Relaxed surfaces of BaLaY4O8 (Amm2)

Miller indices refer to the conventional cell with roughly a = 11.1 Å, b = 3.5 Å, c = 11.2 Å. A slab's termination, or an adsorbate's site, needn't be the most stable one. Unless it was free, the lattice is the bulk crystal's, which may come from another functional.

A (100) slab with Ba3LaY2O6 beyond the crystal's formula (6 Ba, 4 La, 30 O and 14 Y atoms), relaxed in r2SCAN:
54
Lattice="5.8641 0 0 -1.9604 6.4916 0 0 0 38.2276" pbc="T T F"
Ba 2.89 4.25 7.646
Ba 1.589 0.46 9.374
O 1.75 5.557 9.519
O 2.475 2.754 9.562
Y 0.577 3.732 10.157
O -0.307 1.775 11.071
O -1.226 4.854 11.073
Y 3.57 2.83 11.531
Y 2.67 6.141 11.459
O 2.708 0.778 11.993
O 1.653 4.069 12.06
La -0.146 5.294 13.413
La 0.803 2.016 13.46
O 3.578 6.395 13.531
O 4.557 3.16 13.562
O 2.528 0.778 14.989
O 1.551 4.022 14.993
Y 3.502 2.844 15.486
Y 2.522 6.083 15.477
O -0.438 1.646 16.239
O -1.434 4.896 16.269
Y 1.454 0.451 17.06
Y 0.476 3.699 17.059
O 2.38 2.501 17.405
O 1.402 5.75 17.397
O 0.7 0.227 19.114
Ba 4.175 1.273 19.114
O -0.277 3.468 19.114
Ba 3.2 4.521 19.114
O 2.38 2.501 20.823
O 1.402 5.75 20.83
Y 1.454 0.451 21.167
Y 0.476 3.699 21.169
O -0.438 1.646 21.989
O -1.434 4.896 21.959
Y 3.502 2.844 22.742
Y 2.522 6.083 22.751
O 2.528 0.778 23.238
O 1.551 4.022 23.234
O 4.557 3.16 24.665
O 3.578 6.395 24.697
La 0.803 2.016 24.767
La -0.146 5.294 24.815
O 2.708 0.778 26.235
O 1.653 4.069 26.168
Y 3.57 2.83 26.697
Y 2.67 6.141 26.768
O -0.307 1.775 27.157
O -1.226 4.854 27.155
Y 0.577 3.732 28.07
O 2.475 2.754 28.665
O 1.75 5.557 28.708
Ba 1.589 0.46 28.854
Ba 2.89 4.25 30.582

A (100) slab with BaLaY4O6 beyond the crystal's formula (4 Ba, 4 La, 30 O and 16 Y atoms), relaxed in r2SCAN:
54
Lattice="5.8641 0 0 -1.9604 6.4916 0 0 0 38.2276" pbc="T T F"
Ba 3.723 1.167 7.742
O 2.373 2.384 9.615
O 1.312 5.808 9.603
Y 0.618 3.716 9.918
Y 1.383 0.415 10.134
O -0.342 1.677 11.025
O -1.296 4.909 11.041
Y 3.553 2.843 11.489
Y 2.494 6.073 11.551
O 2.53 0.775 12.034
O 1.557 3.999 11.951
La 0.751 2.001 13.466
O 4.454 3.109 13.529
La -0.249 5.231 13.475
O 3.474 6.366 13.534
O 2.443 0.738 14.993
O 1.466 3.981 14.978
Y 3.425 2.801 15.487
Y 2.44 6.051 15.487
O 5.348 1.615 16.24
O 4.372 4.859 16.23
Y 1.372 0.413 17.059
Y 0.393 3.658 17.061
O 2.307 2.468 17.402
O 1.327 5.71 17.402
O 0.618 0.184 19.114
Ba 4.092 1.234 19.114
O -0.361 3.432 19.114
Ba 3.111 4.48 19.114
O 2.307 2.468 20.826
O 1.327 5.71 20.826
Y 1.372 0.413 21.168
Y 0.393 3.658 21.167
O 5.348 1.615 21.988
O 4.372 4.859 21.998
Y 3.425 2.801 22.741
Y 2.44 6.051 22.74
O 2.443 0.738 23.235
O 1.466 3.981 23.25
O 4.454 3.109 24.699
O 3.474 6.366 24.694
La 0.751 2.001 24.761
La -0.249 5.231 24.752
O 2.53 0.775 26.194
O 1.557 3.999 26.277
Y 3.553 2.843 26.739
Y 2.494 6.073 26.677
O -0.342 1.677 27.202
O -1.296 4.909 27.187
Y 1.383 0.415 28.093
Y 0.618 3.716 28.31
O 2.373 2.384 28.613
O 1.312 5.808 28.625
Ba 3.723 1.167 30.485

A (100) slab (2 Ba, 2 La, 16 O and 8 Y atoms), relaxed in r2SCAN:
28
Lattice="3.3906 0 0 0 11.2274 0 0 0 27.0138" pbc="T T F"
O 1.695 5.397 8.029
La 0 6.833 8.075
O 1.695 8.25 9.356
O 0 2.663 9.538
Y 1.695 3.932 9.734
Y 0 9.736 9.983
O 0 5.688 10.562
O 1.695 11.104 10.775
Y 0 1.483 11.43
Y 1.695 7.016 11.448
O 0 8.539 11.748
O 1.695 2.944 11.83
O 0 0.673 13.542
Ba 0 4.3 13.501
O 1.695 6.286 13.471
Ba 1.695 9.914 13.513
O 0 8.557 15.184
O 1.695 2.926 15.266
Y 0 1.403 15.566
Y 1.695 7.096 15.584
O 0 5.49 16.238
O 1.695 0.074 16.452
Y 1.695 4.122 17.031
Y 0 9.546 17.279
O 1.695 8.277 17.476
O 0 2.636 17.658
La 1.695 1.22 18.939
O 0 11.011 18.985
